Relaxed structures from a DFT study of these cases:
- the reaction N-H* + Hf(NMe2)4 → N-Hf(NMe2)3* + HNMe2 (Hf(NMe2)4 = tetrakis(dimethylamido)hafnium) at a full inhibitor layer of acetylacetone (enol) (bound by Hacac + NH2* → C5H7O2* + NH3; 3.4 per nm²), less one molecule per cell, on amorphous Si3N4 with 4.3 NH2 and 4.3 NH per nm²
- tetrakis(dimethylamido)hafnium adsorbed on a full inhibitor layer of acetylacetone (enol) (bound by Hacac + NH2* → C5H7O2* + NH3; 3.4 per nm²), less one molecule per cell, on amorphous Si3N4 with 4.3 NH2 and 4.3 NH per nm²
- the reaction [C5H7O2]* + Hf(NMe2)4 → NMe2* + [C5H7O2]Hf(NMe2)3 (Hf(NMe2)4 = tetrakis(dimethylamido)hafnium) at a full inhibitor layer of acetylacetone (enol) (bound by Hacac + NH2* → C5H7O2* + NH3; 3.4 per nm²), less one molecule per cell, on amorphous Si3N4 with 4.3 NH2 and 4.3 NH per nm²
- the reaction [C5H7O2]* + Hf(NMe2)4 → NMe2* + [C5H7O2]Hf(NMe2)3 (Hf(NMe2)4 = tetrakis(dimethylamido)hafnium) at a full inhibitor layer of acetylacetone (enol) (bound by Hacac + NH2* → C5H7O2* + NH3; 3.4 per nm²) on amorphous Si3N4 with 4.3 NH2 and 4.3 NH per nm²
- tetrakis(dimethylamido)hafnium adsorbed on a full inhibitor layer of acetylacetone (enol) (bound by Hacac + NH2* → C5H7O2* + NH3; 3.4 per nm²) on amorphous Si3N4 with 4.3 NH2 and 4.3 NH per nm²
- the reaction N-H* + Hf(NMe2)4 → N-Hf(NMe2)3* + HNMe2 (Hf(NMe2)4 = tetrakis(dimethylamido)hafnium) at a full inhibitor layer of acetylacetone (enol) (bound by Hacac + NH2* → C5H7O2* + NH3; 3.4 per nm²) on amorphous Si3N4 with 4.3 NH2 and 4.3 NH per nm²

They can include metastable forms and reference structures, such as a clean host or a free molecule. Learned potentials proposed many of the starting structures, and made any amorphous part.

A slab (C15H43N43O6Si31), relaxed in r2SCAN+rVV10 with the first 39 atoms held:
138
Lattice="10.7284 0 0 0.5929 10.8538 0 0 0 27.5" pbc="T T F"
H 2.188 4.547 6
H 5.754 2.33 6.18
H 10.494 4.261 6.169
H 3.997 7.335 6.398
H 6.981 8.052 6.417
H 3.483 2.948 6.589
H 6.258 10.457 6.727
H 5.228 4.859 6.786
Si 1.007 4.577 6.898
H 1.956 8.568 7.009
H 10.335 1.802 7.178
N 3.734 6.919 7.282
Si 5.192 1.868 7.478
N 3.711 2.662 7.536
N 8.811 6.255 7.483
H 2.967 10.382 7.474
N 5.474 0.144 7.553
H 8.732 0.884 7.605
H 11.187 8.916 7.608
N 0.959 6.191 7.706
Si 7.428 7.49 7.714
N 8.138 0.096 7.828
Si 4.791 5.75 7.882
Si 2.231 7.385 7.867
N 10.335 8.554 8.019
N 1.193 3.546 8.275
Si 10.277 6.88 8.401
N 3.258 10.443 8.433
Si 10.619 2.415 8.501
N 6.178 6.616 8.522
Si 6.697 0.455 8.707
N 6.376 2.136 8.839
Si 2.889 3.427 8.774
Si 9.291 9.658 8.783
Si 8.696 4.95 8.914
N 7.897 8.588 8.904
N 9.094 3.269 8.985
N 3.942 4.813 9.137
N 2.371 7.853 9.543
Si 2.264 0.796 9.614
N 0.545 1.136 9.55
Si 3.49 9.26 9.631
Si 7.499 3.026 9.842
N 9.783 5.973 9.791
N 7.273 4.739 9.891
N 3.067 2.27 10.008
N 4.985 8.627 10.011
Si 6.643 8.92 10.039
Si 6.426 6.197 10.216
N 7.106 10.532 10.338
N 9.65 10.531 10.305
Si 3.936 5.091 10.828
N 3.429 10.561 10.803
Si 10.531 0.266 10.885
Si 1.967 7.076 11.105
N 7.047 7.584 11.093
N 2.315 5.346 11.311
N 5.017 6.287 11.251
N 7.795 2.46 11.458
Si 10.019 5.765 11.45
Si 8.432 10.351 11.504
Si 3.663 2.449 11.628
N 4.645 3.789 11.605
Si 4.716 7.95 11.631
N 0.972 9.686 11.607
N 11.111 7.058 11.74
N 10.508 4.125 11.802
N 3.043 7.994 12.143
N 4.74 1.267 12.238
N 10.499 1.366 12.248
Si 9.43 2.773 12.293
Si 1.423 4.241 12.333
N 8.972 8.87 12.338
Si 4.383 10.706 12.255
Si 10.646 8.576 12.419
Si 6.464 1.759 12.549
H 5.129 3.986 12.479
N 8.706 6.025 12.539
Si 7.941 7.526 12.518
N 2.218 2.718 12.602
N 5.27 9.283 12.596
Si 2.143 9.361 12.842
N 7.398 0.381 12.893
Si 1.272 1.379 13.197
N 2.94 10.837 13.303
H 8.915 5.623 13.449
H 5.728 9.273 13.505
H 7.782 10.659 13.703
N 6.213 2.867 13.833
H 3.662 6.065 13.755
N 9.073 3.121 13.94
O 1.212 4.917 13.858
O 7.085 7.75 13.922
N 0.873 8.784 13.866
H 7.086 3.246 14.197
H 6.23 5.327 14.307
H 9.678 3.81 14.377
H 3.801 4.44 14.426
H 9.034 2.303 14.534
H 5.614 2.519 14.57
C 3.425 5.448 14.627
H 0.987 8.066 14.571
H 9.633 0.161 14.771
O 0.743 1.622 14.753
C 1.953 5.431 14.824
C 6.74 7.228 15.096
O 6.407 10.182 15.149
H 7.737 5.367 15.226
C 6.714 5.75 15.188
H 3.396 1.487 15.272
O 9.821 5.666 15.361
H 3.933 5.861 15.496
H 9.163 9.964 15.732
C 9.809 10.841 15.757
C 1.377 1.277 15.895
H 8.595 0.848 16.037
H 2.687 2.951 15.971
C 1.367 5.927 15.953
C 2.738 1.862 16.064
H 6.195 5.42 16.086
C 10.67 6.006 16.193
C 6.437 8.033 16.151
C 6.447 9.482 16.166
H 2.027 6.305 16.723
C 0.804 0.489 16.832
C 10.847 10.638 16.831
H 3.165 1.601 17.03
H 6.239 7.532 17.09
H 5.76 0.346 17.436
C 10.238 6.578 17.514
H 10.343 7.669 17.492
C 6.539 10.131 17.522
H 1.393 0.298 17.721
H 9.192 6.338 17.695
O 10.596 9.876 17.764
H 7.55 9.973 17.915
H 5.843 9.68 18.231
H 10.86 6.218 18.334

A slab (C15H43N43O6Si31), relaxed in r2SCAN+rVV10 with the first 39 atoms held:
138
Lattice="10.7284 0 0 0.5929 10.8538 0 0 0 27.5" pbc="T T F"
H 2.188 4.547 6
H 5.754 2.33 6.18
H 10.494 4.261 6.169
H 3.997 7.335 6.398
H 6.981 8.052 6.417
H 3.483 2.948 6.589
H 6.258 10.457 6.727
H 5.228 4.859 6.786
Si 1.007 4.577 6.898
H 1.956 8.568 7.009
H 10.335 1.802 7.178
N 3.734 6.919 7.282
Si 5.192 1.868 7.478
N 3.711 2.662 7.536
N 8.811 6.255 7.483
H 2.967 10.382 7.474
N 5.474 0.144 7.553
H 8.732 0.884 7.605
H 11.187 8.916 7.608
N 0.959 6.191 7.706
Si 7.428 7.49 7.714
N 8.138 0.096 7.828
Si 4.791 5.75 7.882
Si 2.231 7.385 7.867
N 10.335 8.554 8.019
N 1.193 3.546 8.275
Si 10.277 6.88 8.401
N 3.258 10.443 8.433
Si 10.619 2.415 8.501
N 6.178 6.616 8.522
Si 6.697 0.455 8.707
N 6.376 2.136 8.839
Si 2.889 3.427 8.774
Si 9.291 9.658 8.783
Si 8.696 4.95 8.914
N 7.897 8.588 8.904
N 9.094 3.269 8.985
N 3.942 4.813 9.137
N 2.371 7.853 9.543
N 0.548 1.138 9.549
Si 2.267 0.796 9.614
Si 3.491 9.26 9.631
Si 7.499 3.025 9.843
N 9.781 5.976 9.792
N 7.274 4.739 9.893
N 3.068 2.27 10.008
N 4.986 8.624 10.005
Si 6.643 8.922 10.039
Si 6.425 6.196 10.216
N 7.106 10.533 10.337
N 9.652 10.54 10.3
Si 3.935 5.089 10.829
N 3.433 10.561 10.803
Si 10.535 0.266 10.881
Si 1.969 7.076 11.104
N 7.041 7.587 11.1
N 2.314 5.345 11.313
N 5.016 6.285 11.25
N 7.792 2.453 11.457
Si 10.019 5.765 11.45
Si 8.436 10.358 11.499
Si 3.662 2.449 11.629
N 4.645 3.789 11.607
Si 4.719 7.949 11.626
N 0.979 9.684 11.596
N 0.386 7.056 11.742
N 10.501 4.122 11.796
N 3.047 7.998 12.139
N 4.739 1.267 12.239
N 10.498 1.362 12.246
Si 9.428 2.768 12.292
Si 1.417 4.239 12.331
N 8.982 8.874 12.316
Si 4.383 10.707 12.257
Si 10.651 8.58 12.41
H 5.13 3.983 12.482
N 8.708 6.031 12.543
Si 7.955 7.537 12.514
Si 6.463 1.754 12.553
N 2.214 2.718 12.601
N 5.266 9.282 12.593
Si 2.146 9.365 12.84
N 7.394 0.373 12.896
Si 1.267 1.38 13.198
N 2.94 10.84 13.305
H 8.929 5.641 13.457
H 5.795 9.289 13.459
H 7.785 10.649 13.707
N 6.213 2.863 13.836
H 3.598 6.176 13.77
N 9.067 3.101 13.939
O 1.183 4.913 13.854
N 0.87 8.799 13.861
O 7.166 7.822 13.952
H 6.284 5.335 14.119
H 7.091 3.229 14.202
H 9.651 3.804 14.383
H 3.78 4.526 14.374
H 9.046 2.278 14.527
H 5.616 2.511 14.573
C 3.38 5.516 14.615
H 0.966 8.107 14.593
O 0.738 1.621 14.754
C 1.91 5.454 14.816
H 9.604 0.025 14.888
C 6.588 7.244 14.999
C 6.635 5.767 15.058
H 3.414 1.72 15.244
H 7.671 5.447 15.203
O 6.34 10.209 15.159
O 9.768 5.605 15.386
H 3.875 5.909 15.498
C 1.421 1.35 15.889
H 2.573 3.131 15.904
H 6.036 5.38 15.88
C 1.315 5.933 15.947
C 9.895 10.845 15.934
C 2.726 2.057 16.028
C 6.008 8 15.974
C 5.942 9.444 16.043
H 9.123 10.089 16.071
H 8.894 0.972 16.2
C 10.62 5.946 16.215
H 1.968 6.334 16.712
C 0.945 0.51 16.831
H 5.583 7.454 16.806
C 11.061 10.536 16.834
H 3.177 1.867 17
H 4.212 10.036 17.118
C 5.295 10.014 17.28
H 5.048 0.181 17.435
C 10.2 6.437 17.57
H 10.374 7.518 17.633
O 10.997 9.605 17.632
H 1.573 0.354 17.701
H 9.143 6.234 17.728
H 5.485 9.409 18.167
H 10.798 5.973 18.358

A slab (C15H43N43O6Si31), relaxed in r2SCAN+rVV10 with the first 39 atoms held:
138
Lattice="10.7284 0 0 0.5929 10.8538 0 0 0 27.5" pbc="T T F"
H 2.188 4.547 6
H 5.754 2.33 6.18
H 10.494 4.261 6.169
H 3.997 7.335 6.398
H 6.981 8.052 6.417
H 3.483 2.948 6.589
H 6.258 10.457 6.727
H 5.228 4.859 6.786
Si 1.007 4.577 6.898
H 1.956 8.568 7.009
H 10.335 1.802 7.178
N 3.734 6.919 7.282
Si 5.192 1.868 7.478
N 3.711 2.662 7.536
N 8.811 6.255 7.483
H 2.967 10.382 7.474
N 5.474 0.144 7.553
H 8.732 0.884 7.605
H 11.187 8.916 7.608
N 0.959 6.191 7.706
Si 7.428 7.49 7.714
N 8.138 0.096 7.828
Si 4.791 5.75 7.882
Si 2.231 7.385 7.867
N 10.335 8.554 8.019
N 1.193 3.546 8.275
Si 10.277 6.88 8.401
N 3.258 10.443 8.433
Si 10.619 2.415 8.501
N 6.178 6.616 8.522
Si 6.697 0.455 8.707
N 6.376 2.136 8.839
Si 2.889 3.427 8.774
Si 9.291 9.658 8.783
Si 8.696 4.95 8.914
N 7.897 8.588 8.904
N 9.094 3.269 8.985
N 3.942 4.813 9.137
N 2.371 7.853 9.543
Si 2.257 0.797 9.61
N 0.536 1.132 9.556
Si 3.485 9.263 9.632
Si 7.501 3.026 9.84
N 9.794 5.966 9.79
N 7.275 4.738 9.894
N 3.065 2.266 10.001
N 4.986 8.641 10.011
Si 6.645 8.918 10.039
Si 6.426 6.198 10.215
N 7.106 10.53 10.346
N 9.652 10.51 10.321
Si 3.932 5.097 10.825
N 3.422 10.567 10.799
Si 10.535 0.257 10.901
Si 1.962 7.077 11.11
N 7.052 7.585 11.088
N 5.013 6.294 11.238
N 2.312 5.347 11.315
N 7.802 2.45 11.454
Si 10.023 5.76 11.456
Si 8.427 10.341 11.516
Si 3.666 2.449 11.617
N 4.651 3.787 11.579
Si 4.701 7.954 11.621
N 0.972 9.683 11.638
N 11.102 7.062 11.743
N 10.518 4.123 11.81
N 3.037 7.993 12.141
N 4.747 1.268 12.234
Si 4.391 10.698 12.241
N 10.508 1.363 12.263
Si 9.445 2.77 12.296
H 5.155 3.993 12.439
Si 1.431 4.24 12.351
Si 10.645 8.572 12.442
N 8.957 8.864 12.387
Si 6.465 1.775 12.544
N 8.718 6.034 12.539
Si 7.915 7.516 12.531
N 2.228 2.711 12.593
N 5.291 9.277 12.598
N 7.4 0.393 12.906
Si 2.153 9.349 12.875
Si 1.289 1.374 13.206
H 8.564 5.331 13.254
N 2.96 10.83 13.303
H 5.221 9.031 13.593
H 7.821 10.664 13.714
N 6.213 2.907 13.803
H 3.704 6.086 13.757
N 9.052 3.183 13.912
O 1.241 4.882 13.896
O 6.958 7.566 13.915
N 0.872 8.781 13.891
H 3.847 4.353 14.089
H 7.024 3.392 14.169
H 9.737 3.73 14.437
H 8.77 2.407 14.496
H 5.516 2.705 14.503
C 3.532 5.311 14.508
H 0.995 8.098 14.628
O 0.808 1.619 14.778
H 9.478 0.102 14.915
C 2.09 5.238 14.858
O 4.326 8.274 15
H 9.305 8.459 14.986
H 3.481 1.614 15.123
H 9.149 6.715 15.207
C 7.304 7.776 15.192
H 4.142 5.537 15.38
C 8.75 7.682 15.519
C 1.524 1.222 15.859
C 9.323 0.206 15.992
C 2.868 1.852 15.999
H 2.754 2.939 16.044
O 10.115 4.809 16.029
C 1.649 5.523 16.114
C 4.95 8.209 16.061
H 9.238 1.273 16.21
C 6.385 8.047 16.165
H 9.006 10.539 16.291
C 0.303 5.367 16.632
H 8.937 7.82 16.581
C 1.045 0.327 16.747
C 11.087 10.476 16.74
H 2.397 5.887 16.807
H 3.377 1.505 16.896
H 6.798 8.129 17.163
H 3.142 8.466 17.19
C 4.203 8.302 17.371
O 10.96 9.445 17.395
H 1.707 0.035 17.553
C 10.803 5.937 18.01
H 10.98 7.017 17.998
H 4.348 7.387 17.952
H 4.605 9.117 17.979
H 9.786 5.73 18.334
H 0.783 5.506 18.723

A slab (C23H67HfN47O6Si31), relaxed in r2SCAN+rVV10 with the first 39 atoms held:
175
Lattice="10.7284 0 0 0.5929 10.8538 0 0 0 30" pbc="T T F"
H 2.188 4.547 6
H 5.754 2.33 6.18
H 10.494 4.261 6.169
H 3.997 7.335 6.398
H 6.981 8.052 6.417
H 3.483 2.948 6.589
H 6.258 10.457 6.727
H 5.228 4.859 6.786
Si 1.007 4.577 6.898
H 1.956 8.568 7.009
H 10.335 1.802 7.178
N 3.734 6.919 7.282
Si 5.192 1.868 7.478
N 3.711 2.662 7.536
N 8.811 6.255 7.483
H 2.967 10.382 7.474
N 5.474 0.144 7.553
H 8.732 0.884 7.606
H 11.187 8.916 7.608
N 0.959 6.191 7.706
Si 7.428 7.49 7.714
N 8.138 0.096 7.828
Si 4.791 5.75 7.882
Si 2.231 7.385 7.867
N 10.335 8.554 8.019
N 1.193 3.546 8.275
Si 10.277 6.88 8.401
N 3.258 10.443 8.433
Si 10.619 2.415 8.501
N 6.178 6.616 8.522
Si 6.697 0.455 8.707
N 6.376 2.136 8.839
Si 2.889 3.427 8.774
Si 9.291 9.658 8.783
Si 8.696 4.95 8.914
N 7.897 8.588 8.904
N 9.094 3.269 8.985
N 3.942 4.813 9.137
N 2.371 7.853 9.543
Si 2.276 0.802 9.62
N 0.555 1.162 9.574
Si 3.489 9.263 9.633
N 9.784 5.972 9.778
Si 7.489 3.015 9.877
N 7.277 4.736 9.904
N 3.086 2.278 10.015
N 4.988 8.633 10.006
Si 6.644 8.921 10.034
Si 6.427 6.194 10.214
N 7.096 10.532 10.339
N 9.644 10.576 10.301
Si 3.943 5.079 10.825
N 3.458 10.57 10.799
Si 10.526 0.302 10.9
Si 1.983 7.055 11.085
N 7.02 7.591 11.1
N 5.016 6.277 11.24
N 2.326 5.327 11.309
Si 10.037 5.751 11.431
N 7.769 2.449 11.512
Si 8.423 10.376 11.49
Si 3.684 2.433 11.64
N 4.665 3.783 11.625
Si 4.723 7.944 11.612
N 0.984 9.701 11.552
N 10.528 4.099 11.729
N 0.394 7.053 11.69
N 3.047 7.985 12.111
N 4.754 1.262 12.264
N 10.487 1.373 12.31
Si 9.412 2.796 12.284
Si 1.415 4.213 12.3
Si 10.656 8.578 12.334
N 8.981 8.869 12.279
Si 4.403 10.693 12.26
H 5.166 4.073 12.454
N 8.747 6.058 12.516
Si 7.947 7.538 12.503
N 2.216 2.698 12.597
N 5.273 9.253 12.628
Si 6.458 1.74 12.765
Si 2.153 9.354 12.791
N 7.413 0.341 12.929
Si 1.282 1.355 13.238
H 8.587 5.351 13.225
N 2.945 10.809 13.285
H 5.236 9.008 13.622
H 7.867 10.568 13.71
N 8.998 3.34 13.839
O 1.135 4.903 13.83
H 3.577 6.424 13.777
N 0.869 8.763 13.785
H 3.674 4.662 13.891
O 7.076 7.639 13.941
H 8.005 3.382 14.093
N 6.315 2.538 14.273
H 5.427 3.04 14.326
H 9.591 3.99 14.35
C 3.367 5.565 14.417
H 0.993 8.024 14.465
C 1.915 5.498 14.714
H 4.357 0.944 14.839
O 0.855 1.492 14.85
H 3.026 2.873 14.777
H 9.354 9.011 14.817
H 9.497 7.266 14.891
H 5.84 10.303 15.088
C 7.522 7.98 15.161
H 9.503 0.153 15.296
H 8.895 2.266 15.254
H 3.945 5.669 15.328
O 4.532 8.076 15.254
C 8.987 8.123 15.33
C 4.563 0.161 15.567
H 1.033 9.862 15.656
C 2.676 2.769 15.8
O 9.886 5.241 15.779
H 4.216 10.494 15.751
C 1.695 1.665 15.912
H 5.932 5.69 15.879
C 1.41 5.975 15.895
H 8.429 10.818 15.865
C 8.809 0.423 16.091
H 2.209 3.71 16.091
H 7.351 4.698 16.124
N 8.663 1.884 16.187
C 6.69 8.154 16.22
C 5.252 8.007 16.252
C 10.82 5.729 16.423
H 9.253 8.195 16.382
H 3.522 2.581 16.453
H 2.379 9.14 16.463
Hf 6.479 2.21 16.633
C 6.437 5.06 16.622
H 2.129 6.44 16.557
C 1.379 9.551 16.638
H 10.478 2.841 16.732
N 5.104 0.728 16.79
H 9.144 0.009 17.039
H 0.733 8.775 17.045
C 1.593 1.034 17.1
N 5.627 3.966 17.091
C 9.521 2.573 17.171
H 7.181 8.319 17.171
H 6.777 5.707 17.445
H 9.032 3.492 17.495
H 4.083 6.79 17.531
H 3.729 4.784 17.597
C 4.621 7.735 17.596
C 1.469 10.709 17.572
H 3.888 8.507 17.829
H 2.182 1.499 17.885
C 10.623 6.027 17.892
H 4.206 10.649 17.936
C 4.672 0.061 18
H 9.682 1.938 18.039
C 4.603 4.291 18.048
H 9.568 6.201 18.098
H 0.497 6.865 18.243
H 5.819 9.99 18.209
H 5.342 7.672 18.41
H 7.91 10.671 18.418
H 4.244 3.377 18.528
H 10.932 5.144 18.463
N 7.061 1.901 18.605
O 1.07 10.64 18.73
H 4.985 4.953 18.838
H 4.807 0.716 18.861
C 7.502 0.624 19.131
H 7.024 3.91 19.229
H 8.576 0.614 19.377
C 7.293 2.922 19.605
H 8.351 2.958 19.917
H 6.965 0.366 20.058
H 6.707 2.734 20.519

A slab (C21H60HfN46O6Si31), relaxed in r2SCAN+rVV10 with the first 39 atoms held:
165
Lattice="10.7284 0 0 0.5929 10.8538 0 0 0 30" pbc="T T F"
H 2.188 4.547 6
H 5.754 2.33 6.18
H 10.494 4.261 6.169
H 3.997 7.335 6.398
H 6.981 8.052 6.417
H 3.483 2.948 6.589
H 6.258 10.457 6.727
H 5.228 4.859 6.786
Si 1.007 4.577 6.898
H 1.956 8.568 7.009
H 10.335 1.802 7.178
N 3.734 6.919 7.282
Si 5.192 1.868 7.478
N 3.711 2.662 7.536
N 8.811 6.255 7.483
H 2.967 10.382 7.474
N 5.474 0.144 7.553
H 8.732 0.884 7.606
H 11.187 8.916 7.608
N 0.959 6.191 7.706
Si 7.428 7.49 7.714
N 8.138 0.096 7.828
Si 4.791 5.75 7.882
Si 2.231 7.385 7.867
N 10.335 8.554 8.019
N 1.193 3.546 8.275
Si 10.277 6.88 8.401
N 3.258 10.443 8.433
Si 10.619 2.415 8.501
N 6.178 6.616 8.522
Si 6.697 0.455 8.707
N 6.376 2.136 8.839
Si 2.889 3.427 8.774
Si 9.291 9.658 8.783
Si 8.696 4.95 8.914
N 7.897 8.588 8.904
N 9.094 3.269 8.985
N 3.942 4.813 9.137
N 2.371 7.853 9.543
Si 2.266 0.799 9.615
N 0.549 1.163 9.574
Si 3.488 9.26 9.63
N 9.779 5.962 9.796
Si 7.51 3.021 9.855
N 7.276 4.734 9.901
N 3.062 2.277 10.012
N 4.991 8.636 10.004
Si 6.65 8.913 10.042
Si 6.423 6.191 10.218
N 7.101 10.53 10.335
N 9.645 10.589 10.301
Si 3.928 5.085 10.826
N 3.435 10.562 10.793
Si 10.535 0.292 10.901
Si 1.962 7.054 11.084
N 7.044 7.575 11.099
N 5.005 6.285 11.233
N 2.295 5.319 11.293
N 7.816 2.461 11.486
Si 9.993 5.759 11.464
N 0.99 9.688 11.535
Si 8.424 10.394 11.492
Si 3.665 2.443 11.629
N 4.638 3.791 11.616
Si 4.705 7.945 11.607
N 11.101 7.051 11.699
N 10.461 4.104 11.849
N 3.035 7.98 12.11
N 4.748 1.254 12.189
Si 4.403 10.69 12.233
N 10.511 1.344 12.332
Si 1.402 4.222 12.327
Si 10.645 8.588 12.331
N 8.974 8.903 12.28
Si 9.409 2.73 12.351
H 5.196 4.014 12.437
Si 7.93 7.579 12.533
Si 6.446 1.803 12.599
N 2.214 2.706 12.619
N 8.711 6.076 12.586
N 5.275 9.255 12.607
Si 2.148 9.352 12.792
N 7.388 0.402 12.909
Si 1.315 1.345 13.27
N 2.964 10.802 13.29
H 8.931 5.717 13.513
H 5.181 9.022 13.605
H 7.739 10.631 13.668
O 1.175 4.957 13.826
H 3.606 6.514 13.811
N 0.854 8.778 13.771
N 6.231 2.865 13.886
H 3.734 4.76 13.97
O 7.085 7.762 13.969
N 9.102 2.932 14.109
H 5.257 2.839 14.18
H 9.416 3.864 14.408
C 3.383 5.667 14.463
H 0.956 8.069 14.483
H 9.763 2.304 14.578
H 5.286 0.081 14.677
C 1.921 5.605 14.699
H 9.211 9.524 14.797
O 0.902 1.51 14.889
H 4.166 1.386 15.03
H 2.845 3.195 14.955
H 6.683 5.273 14.956
H 9.478 7.808 15.016
O 4.392 8.331 15.145
C 7.429 8.363 15.124
H 3.923 5.811 15.393
C 8.872 8.648 15.353
C 4.854 0.667 15.492
O 9.819 5.439 15.505
Hf 7.334 2.604 15.743
C 1.34 6.138 15.817
H 0.601 10.233 15.787
H 2.054 9.268 15.863
C 1.724 1.71 15.972
C 2.461 2.995 15.951
C 6.708 5.472 16.032
C 5.109 8.4 16.146
C 6.535 8.634 16.107
H 4.817 10.842 16.07
H 1.77 3.798 16.211
C 10.701 5.94 16.221
H 7.525 6.176 16.225
N 5.869 1.278 16.32
H 5.77 5.983 16.297
H 9.065 8.826 16.407
H 2.006 6.615 16.522
C 1.234 9.669 16.466
H 3.284 3.003 16.662
N 6.881 4.264 16.791
H 0.687 8.848 16.922
H 6.972 8.985 17.035
C 1.821 0.949 17.082
N 8.648 1.789 17.135
H 9.587 3.666 17.185
H 3.499 7.896 17.476
C 4.515 8.277 17.525
C 1.859 10.527 17.501
H 8.451 10.743 17.458
C 10.365 6.317 17.644
C 5.515 1.232 17.727
C 9.579 2.726 17.742
H 9.325 6.636 17.711
H 9.588 0.014 17.838
H 2.453 1.382 17.85
H 10.604 2.339 17.776
C 8.63 0.544 17.865
H 4.618 1.823 17.962
H 4.47 9.261 18
H 5.317 0.203 18.065
H 11.029 7.076 18.056
C 6.793 4.517 18.207
H 5.13 7.642 18.166
H 6.327 1.622 18.341
H 10.466 5.42 18.264
H 5.793 4.883 18.488
H 7.515 5.286 18.523
O 2.004 10.149 18.659
H 9.29 2.961 18.78
H 6.996 3.615 18.783
H 8.407 0.712 18.932
